Relaxed structures from a DFT study of MoOF4 (P21/c)

They can include metastable forms and reference structures, such as a clean host or a free molecule. Learned potentials proposed many of the starting structures, and made any amorphous part.

A crystal (MoOF4), relaxed in rev-vdW-DF2:
{"group": "P2_1/c", "cell": {"a": 5.474, "b": 17.094, "c": 7.862, "beta": 91.26}, "sites": [["F", "4e", 0.005, 0.1499, 0.2647], ["F", "4e", 0.0598, 0.13, 0.9241], ["F", "4e", 0.1881, 0.7499, 0.4589], ["F", "4e", 0.2513, 0.5413, 0.4127], ["F", "4e", 0.2632, 0.0267, 0.2535], ["F", "4e", 0.3161, 0.2124, 0.47], ["F", "4e", 0.4153, 0.5832, 0.0268], ["F", "4e", 0.4975, 0.6597, 0.3206], ["Mo", "4e", 0.2455, 0.6439, 0.4873], ["Mo", "4e", 0.2702, 0.1094, 0.4057], ["O", "4e", 0.1127, 0.0741, 0.5669], ["O", "4e", 0.4192, 0.6414, 0.6632]]}

A crystal (MoOF4), relaxed in rev-vdW-DF2:
{"group": "I4", "cell": {"a": 6.469, "c": 4.145}, "sites": [["F", "8c", 0.0815, 0.2677, 0.9241], ["Mo", "2a", 0, 0, 0.0176], ["O", "2a", 0, 0, 0.425]]}
